Relaxed structures: F-43m BeSe(110) on Cmc21 Al4CO4(110)

5 cells of BeSe(110) on 2 of Al4CO4(110), with [001] along [1-10]; the film is strained by −0.4% and −0.6% in the plane and +0.4% along its normal. The learned potential PET-MAD placed the film on the substrate, for up to three pairs of terminations. DFT then relaxed up to 6 Å on each side of the interface, with the rest of the substrate held and the rest of the film rigid, and the same atoms of each slab alone.

The interface (64 Al, 50 Be, 16 C, 64 O and 50 Se atoms), relaxed in r2SCAN+rVV10:
244
Lattice="5.126 0 0 0 18.1464 0 0 0 51.2" pbc="T T F"
O 0.474 2.805 6.79
O 0.474 11.878 6.79
Al 4.39 1.925 7.614
Al 4.39 10.998 7.614
Al 1.533 3.632 7.814
Al 1.533 12.705 7.814
O 4.766 0.342 8.078
O 4.766 9.415 8.078
C 3.118 2.967 8.602
O 0.58 4.894 8.646
C 3.118 12.04 8.602
O 0.58 13.967 8.646
O 3.067 6.008 8.745
O 3.067 15.081 8.745
Al 3.996 4.625 9.219
Al 1.474 6.336 9.192
Al 3.996 13.698 9.219
Al 1.474 15.409 9.192
Al 4.904 9.049 9.754
Al 4.904 18.122 9.754
Al 2.468 1.869 10.043
Al 2.468 10.943 10.043
O 3.256 0.305 10.428
O 3.256 9.379 10.428
O 0.736 1.397 10.45
C 0.732 7.489 10.458
O 0.736 10.47 10.45
C 0.732 16.562 10.458
O 4.222 4.814 11.012
O 4.222 13.887 11.012
Al 2.175 8.342 11.428
Al 2.175 17.416 11.428
O 2.462 2.725 11.618
Al 4.776 6.43 11.601
O 2.462 11.798 11.618
Al 4.776 15.503 11.601
Al 0.98 1.893 12.201
O 3.298 7.243 12.194
Al 0.98 10.967 12.201
O 3.298 16.316 12.194
Al 3.605 3.798 12.385
Al 3.605 12.871 12.385
O 1.604 0.299 12.811
O 1.604 9.372 12.811
C 5.036 2.943 13.362
O 2.533 4.835 13.437
O 5.043 5.942 13.367
C 5.036 12.017 13.362
O 2.533 13.909 13.437
O 5.043 15.015 13.367
Al 3.314 6.432 13.783
Al 3.314 15.505 13.783
Al 0.853 4.527 13.998
Al 0.853 13.601 13.998
Al 1.713 9.064 14.578
Al 1.713 18.137 14.578
Al 4.379 1.895 14.794
Al 4.379 10.968 14.794
O 0.034 0.299 15.14
O 0.034 9.372 15.14
O 2.65 1.405 15.21
C 2.657 7.48 15.215
O 2.65 10.479 15.21
C 2.657 16.553 15.215
O 0.963 4.835 15.766
O 0.963 13.909 15.766
Al 4.091 8.337 16.182
Al 4.091 17.41 16.182
O 4.395 2.708 16.387
Al 1.576 6.432 16.361
O 4.395 11.781 16.387
Al 1.576 15.505 16.361
O 0.093 7.245 16.942
O 0.093 16.318 16.942
Al 2.912 1.895 16.968
Al 2.912 10.968 16.968
Al 0.397 3.8 17.148
Al 0.397 12.874 17.148
O 3.525 0.299 17.563
O 3.525 9.372 17.563
C 1.831 2.943 18.115
O 1.838 5.942 18.119
C 1.831 12.017 18.115
O 1.838 15.015 18.119
O 4.454 4.835 18.189
O 4.454 13.909 18.189
Al 0.11 6.432 18.535
Al 0.11 15.505 18.535
Al 2.775 4.527 18.751
Al 2.775 13.601 18.751
Al 3.635 9.064 19.331
Al 3.635 18.137 19.331
Al 1.174 1.895 19.546
Al 1.174 10.968 19.546
O 1.955 0.299 19.892
O 1.955 9.372 19.892
O 4.572 1.405 19.963
C 4.578 7.48 19.967
O 4.572 10.479 19.963
C 4.578 16.553 19.967
O 2.873 4.869 20.495
O 2.886 13.881 20.544
Al 0.872 8.342 20.942
Al 0.885 17.401 20.928
O 1.204 2.701 21.122
Al 3.5 6.449 21.106
Al 3.5 15.49 21.126
O 1.221 11.756 21.18
Al 4.85 1.9 21.69
O 2.026 7.278 21.707
O 2.011 16.317 21.704
Al 2.315 3.821 21.843
Al 4.861 10.967 21.774
Al 2.32 12.881 21.979
O 0.272 0.29 22.283
O 0.253 9.321 22.358
C 3.77 2.993 22.765
O 3.774 5.946 22.845
O 1.248 4.834 22.863
O 3.744 15.009 22.882
C 3.787 12.024 22.988
O 1.244 13.923 23.024
Al 2.044 6.383 23.251
Al 2.03 15.524 23.311
Al 4.715 4.509 23.486
Al 4.693 13.666 23.698
Al 0.524 0.162 24.054
Al 3.048 1.9 24.051
Al 0.532 9.03 24.149
Al 3.078 10.756 24.196
O 1.46 1.558 24.482
O 1.484 10.4 24.618
O 3.968 0.509 24.655
C 1.412 16.689 24.714
C 1.409 7.354 24.754
O 3.969 9.304 24.835
O 4.779 4.694 25.195
O 4.723 14.219 25.367
Al 2.887 17.561 25.518
Al 2.954 8.046 25.628
Al 0.319 6.136 25.791
Al 0.252 15.713 25.906
O 4.091 7.011 26.572
O 4.091 16.802 26.61
Se 2.079 0.968 27.705
Se 1.964 4.845 27.748
Se 1.89 11.962 27.735
Be 3.352 6.663 27.899
Se 1.956 8.466 27.971
Se 1.809 15.512 27.989
Be 3.404 17.144 27.96
Be 2.975 2.916 28.098
Be 2.94 13.715 28.249
Be 2.97 10.271 28.403
Be 0.769 1.027 29.577
Se 4.589 2.9 29.607
Be 0.766 4.752 29.63
Se 4.58 6.532 29.748
Be 0.742 11.994 29.671
Se 4.516 13.761 29.749
Be 0.681 8.339 29.779
Se 4.588 10.193 29.79
Be 0.667 15.573 29.829
Se 4.582 17.39 29.781
Se 1.989 1.096 31.501
Be 3.315 2.892 31.508
Se 2.004 4.696 31.519
Be 3.285 6.51 31.549
Se 2.006 8.343 31.569
Be 3.271 10.169 31.593
Se 1.98 11.975 31.552
Be 3.267 13.768 31.59
Se 2.007 15.591 31.587
Be 3.271 17.435 31.563
Be 0.725 1.08 33.377
Se 4.564 2.897 33.377
Be 0.725 4.709 33.377
Se 4.564 6.526 33.377
Be 0.725 8.338 33.377
Se 4.564 10.155 33.377
Be 0.725 11.968 33.377
Se 4.564 13.784 33.377
Be 0.725 15.597 33.377
Se 4.564 17.414 33.377
Se 2.001 1.082 35.207
Be 3.288 2.894 35.207
Se 2.001 4.711 35.207
Be 3.288 6.524 35.207
Se 2.001 8.34 35.207
Be 3.288 10.153 35.207
Se 2.001 11.97 35.207
Be 3.288 13.782 35.207
Se 2.001 15.599 35.207
Be 3.288 17.412 35.207
Be 0.725 1.08 37.037
Se 4.564 2.897 37.037
Be 0.725 4.709 37.037
Se 4.564 6.526 37.037
Be 0.725 8.338 37.037
Se 4.564 10.155 37.037
Be 0.725 11.968 37.037
Se 4.564 13.784 37.037
Be 0.725 15.597 37.037
Se 4.564 17.414 37.037
Se 2.001 1.082 38.867
Be 3.288 2.894 38.867
Se 2.001 4.711 38.867
Be 3.288 6.524 38.867
Se 2.001 8.34 38.867
Be 3.288 10.153 38.867
Se 2.001 11.97 38.867
Be 3.288 13.782 38.867
Se 2.001 15.599 38.867
Be 3.288 17.412 38.867
Be 0.717 1.08 40.67
Se 4.555 2.895 40.695
Be 0.717 4.709 40.67
Se 4.555 6.524 40.695
Be 0.717 8.339 40.67
Se 4.555 10.153 40.695
Be 0.717 11.968 40.67
Se 4.555 13.783 40.695
Be 0.717 15.597 40.67
Se 4.555 17.412 40.695
Se 2.003 1.079 42.503
Se 2.003 4.709 42.503
Se 2.003 8.338 42.503
Se 2.003 11.967 42.503
Se 2.003 15.596 42.503
Be 3.295 2.894 42.569
Be 3.295 6.523 42.569
Be 3.295 10.152 42.569
Be 3.295 13.782 42.569
Be 3.295 17.411 42.569
Be 0.352 1.077 43.906
Be 0.352 4.707 43.906
Be 0.352 8.336 43.906
Be 0.352 11.965 43.906
Be 0.352 15.595 43.906
Se 4.476 2.892 44.456
Se 4.476 6.521 44.456
Se 4.476 10.151 44.456
Se 4.476 13.78 44.456
Se 4.476 17.409 44.456

The strained slab of F-43m BeSe(110) alone (50 Be and 50 Se atoms), relaxed in r2SCAN+rVV10:
100
Lattice="5.126 0 0 0 18.1464 0 0 0 30.24" pbc="T T F"
Se 1.919 1.091 6.778
Se 1.919 4.721 6.778
Se 1.919 8.35 6.778
Se 1.918 11.98 6.777
Se 1.919 15.608 6.777
Be 2.929 2.906 7.322
Be 2.929 6.536 7.323
Be 2.93 10.165 7.323
Be 2.93 13.794 7.322
Be 2.93 17.423 7.322
Be 0.728 1.092 8.661
Se 4.564 2.906 8.735
Be 0.727 4.721 8.661
Se 4.564 6.536 8.735
Be 0.728 8.351 8.661
Se 4.564 10.165 8.735
Be 0.728 11.98 8.661
Se 4.565 13.794 8.734
Be 0.728 15.609 8.661
Se 4.564 17.424 8.734
Se 1.987 1.092 10.541
Se 1.987 4.721 10.541
Se 1.987 8.351 10.541
Se 1.987 11.98 10.541
Se 1.987 15.609 10.541
Be 3.278 2.907 10.569
Be 3.278 6.536 10.569
Be 3.278 10.165 10.569
Be 3.278 13.795 10.569
Be 3.278 17.424 10.569
Be 0.723 1.091 12.376
Se 4.561 2.908 12.376
Be 0.723 4.72 12.376
Se 4.561 6.537 12.376
Be 0.723 8.35 12.376
Se 4.561 10.166 12.376
Be 0.723 11.979 12.376
Se 4.561 13.796 12.376
Be 0.723 15.608 12.376
Se 4.561 17.425 12.376
Se 1.998 1.093 14.206
Be 3.286 2.906 14.206
Se 1.998 4.722 14.206
Be 3.286 6.535 14.206
Se 1.998 8.352 14.206
Be 3.286 10.164 14.206
Se 1.998 11.981 14.206
Be 3.286 13.793 14.206
Se 1.998 15.61 14.206
Be 3.286 17.423 14.206
Be 0.723 1.091 16.036
Se 4.561 2.908 16.036
Be 0.723 4.72 16.036
Se 4.561 6.537 16.036
Be 0.723 8.35 16.036
Se 4.561 10.166 16.036
Be 0.723 11.979 16.036
Se 4.561 13.796 16.036
Be 0.723 15.608 16.036
Se 4.561 17.425 16.036
Se 1.998 1.093 17.866
Be 3.286 2.906 17.866
Se 1.998 4.722 17.866
Be 3.286 6.535 17.866
Se 1.998 8.352 17.866
Be 3.286 10.164 17.866
Se 1.998 11.981 17.866
Be 3.286 13.793 17.866
Se 1.998 15.61 17.866
Be 3.286 17.423 17.866
Be 0.714 1.091 19.669
Se 4.553 2.906 19.694
Be 0.714 4.721 19.669
Se 4.553 6.535 19.694
Be 0.714 8.35 19.669
Se 4.553 10.165 19.694
Be 0.714 11.979 19.669
Se 4.553 13.794 19.694
Be 0.714 15.608 19.669
Se 4.553 17.423 19.694
Se 2.001 1.091 21.502
Se 2.001 4.72 21.502
Se 2.001 8.349 21.502
Se 2.001 11.978 21.502
Se 2.001 15.608 21.502
Be 3.293 2.905 21.568
Be 3.293 6.534 21.568
Be 3.293 10.164 21.568
Be 3.293 13.793 21.568
Be 3.293 17.422 21.568
Be 0.349 1.089 22.905
Be 0.349 4.718 22.905
Be 0.349 8.347 22.905
Be 0.349 11.976 22.905
Be 0.349 15.606 22.905
Se 4.473 2.903 23.455
Se 4.473 6.533 23.455
Se 4.473 10.162 23.455
Se 4.473 13.791 23.455
Se 4.473 17.42 23.455
